Fr2CuF5 (P4/mmm)

The starting structure is a guess, made by putting other elements into another crystal's structure, with its cell estimated from like compounds, by learned potentials and a fit to DFT's volumes.

Our DFT code relaxed the cell in r2SCAN, with our DFT code's soft PAW datasets, plane waves to 500 eV, Gaussian smearing of 0.1 eV. That geometry also served for PBEsol+SOC (VASP). A copy was also relaxed with the hybrid HSE06 (our DFT code) and PBEsol (our DFT code).

Computing times, on virtual CPUs of a shared AMD EPYC server
Method | k-points | One run
r2SCAN (our DFT code) | 6×6×9 | 2.2 min on 1 CPU
PBEsol (our DFT code) | 6×6×9 | 1.7 min on 1 CPU
PBEsol+SOC (VASP) | 6×6×9 | not given
MVS (VASP) | 6×6×9 | not given
LAK (VASP) | 6×6×9 | not given
HSE06 (our DFT code) | 5×5×7 | 62 s on 8 CPUs
One run is the wall time to compute the 8-atom cell from scratch, at fixed geometry with those k-points, plus any analysis of its bands, orbitals and charges, which differs between methods.

The density of states is a broadened average over interpolated bands, and can be 20% or more from the value at the Fermi level itself. Bulk Fr2CuF5 was computed with parallel spins. At its relaxed geometry under PBEsol, the lower of two antiparallel starts ends within 15 meV per magnetic atom, so the true order is left open. That test may not hold for r2SCAN, which finds much larger moments.

Property | Method and value
Band gap (eV) | r2SCAN gives 0.03, HSE06 gives 2.21, PBEsol gives 0.00, PBEsol+SOC gives 0.00
Formation energy (eV/atom) | r2SCAN gives −2.373, HSE06 gives −2.209
Spin moment per atom (μB) | r2SCAN gives 0.23, HSE06 gives 0.25, PBEsol gives 0.11, PBEsol+SOC gives 0.11
Volume per atom (Å³) | r2SCAN gives 22.53, HSE06 gives 23.03
Bulk modulus (GPa) | HSE06 gives 24
Density of states at E_F (states/eV per atom) | PBEsol gives 0.47, PBEsol+SOC gives 0.45
Shear modulus (GPa) | HSE06 gives 13
Debye temperature from elasticity (K) | HSE06 gives 181

The r2SCAN gap is so narrow that the bands may be crossed or inverted.

At 0 K, r2SCAN finds no imaginary vibration at the zone centre.

The crystal is tetragonal, P4/mmm (No. 123), with a = 6.697 Å, c = 4.018 Å. Its sites are F 1b (0, 0, 1/2), 4j (0.198, 0.198, 0); Cu 1a (0, 0, 0); Fr 2e (0, 1/2, 1/2).